Relaxed structures from a DFT study of the aqueous cleavage of the Si-Si bond of Si(SiH3)(PH2)(OH)-SiH3 (a cluster model of silicon with phosphorus) by HF; 3 further explicit waters

They can include metastable forms and fragments. Learned potentials proposed many of the starting structures.

The reactants' complex (1 F, 16 H, 4 O, 1 P and 3 Si atoms, singlet), relaxed in B3LYP-D4 in a continuum of water:
25
pbc="F F F"
O 1.072 0.339 -0.202
Si 0.394 -0.391 1.139
Si 1.601 -2.315 1.741
P -1.772 -0.932 0.662
Si 0.353 1.221 2.846
F -1.333 -0.066 -3.604
O 0.9 -1.11 -2.419
O -2.205 1.336 -1.864
O -0.088 2.707 -0.967
H -1.722 0.543 -2.857
H 0.967 -2.944 2.93
H 1.583 -3.294 0.62
H 3.019 -2.001 2.069
H -1.548 -2.274 0.255
H -2.132 -1.247 1.999
H -0.097 0.584 4.111
H 1.709 1.795 3.054
H -0.584 2.325 2.507
H 0.13 -0.763 -2.921
H 1.066 -0.19 -1.052
H 1.654 -1.04 -3.024
H -2.391 0.75 -1.103
H -1.448 1.913 -1.556
H 0.438 1.914 -0.701
H 0.431 3.139 -1.662

The products' complex (1 F, 16 H, 4 O, 1 P and 3 Si atoms, singlet), relaxed in B3LYP-D4 in a continuum of water:
25
pbc="F F F"
O 0.061 -0.896 0.569
Si -0.468 -0.346 2.012
Si 0.374 1.783 2.554
P -2.705 -0.608 2.006
Si -0.519 1.785 -1.619
F 0.08 -1.359 3.18
O 1.588 -1.912 -2.728
O -0.894 -2.315 -1.584
O 2.434 -0.63 -0.478
H 0.732 1.957 -0.842
H 1.824 1.876 2.24
H 0.173 2.033 4.005
H -0.358 2.817 1.781
H -2.882 0.066 3.245
H -2.921 0.548 1.208
H -0.375 0.642 -2.551
H -1.652 1.541 -0.695
H -0.781 3.022 -2.397
H 2.232 -1.072 -1.343
H 0.678 -2.12 -2.4
H 2.006 -2.773 -2.882
H -0.681 -1.804 -0.769
H 2.621 0.296 -0.7
H 1 -0.741 0.231
H -1.567 -1.788 -2.041

An intermediate (1 F, 16 H, 4 O, 1 P and 3 Si atoms, singlet), relaxed in B3LYP-D4 in a continuum of water:
25
pbc="F F F"
O 0.776 -0.621 1.183
Si 1.002 0.687 0.075
Si 2.696 2.293 0.384
P 2.57 -0.605 -1.311
Si -0.428 0.868 -1.788
F -0.138 1.604 1.118
O -2.658 0.873 1.615
O -1.619 -1.463 1.558
O -2.277 -2.707 -0.608
H 1.345 -1.38 0.982
H 3.981 1.654 0.792
H 2.958 2.987 -0.91
H 2.393 3.348 1.393
H 3.363 -1.155 -0.264
H 1.789 -1.784 -1.486
H -1.683 1.638 -1.555
H 0.281 1.517 -2.927
H -0.839 -0.488 -2.262
H -1.793 1.3 1.404
H -3.235 1.071 0.86
H -2.152 -0.583 1.581
H -0.641 -1.167 1.442
H -1.879 -1.965 0.707
H -1.841 -2.293 -1.371
H -1.969 -3.629 -0.612

An intermediate (1 F, 16 H, 4 O, 1 P and 3 Si atoms, singlet), relaxed in B3LYP-D4 in a continuum of water:
25
pbc="F F F"
O -0.157 -1.419 -0.072
Si -1.595 -0.717 0.269
Si -1.682 0.194 2.435
P -3.213 -2.158 -0.342
Si 2.303 -0.227 1.549
F -1.789 0.565 -0.759
O 1.14 -1.173 -2.453
O 2.112 1.047 -1.786
O 0.094 2.559 -1.46
H 2.484 0.9 -0.88
H -1.208 -0.814 3.418
H -3.095 0.54 2.746
H -0.856 1.423 2.542
H -4.263 -1.398 0.244
H -3.013 -2.983 0.8
H 3.101 0.722 0.639
H 3.492 -1.036 2.038
H 2.172 0.725 2.724
H 0.662 -1.081 0.502
H 0.58 -1.373 -1.661
H 0.525 -1.093 -3.2
H -0.649 1.965 -1.238
H 1.724 0.122 -2.108
H -0.176 3.018 -2.272
H 1.304 1.688 -1.673
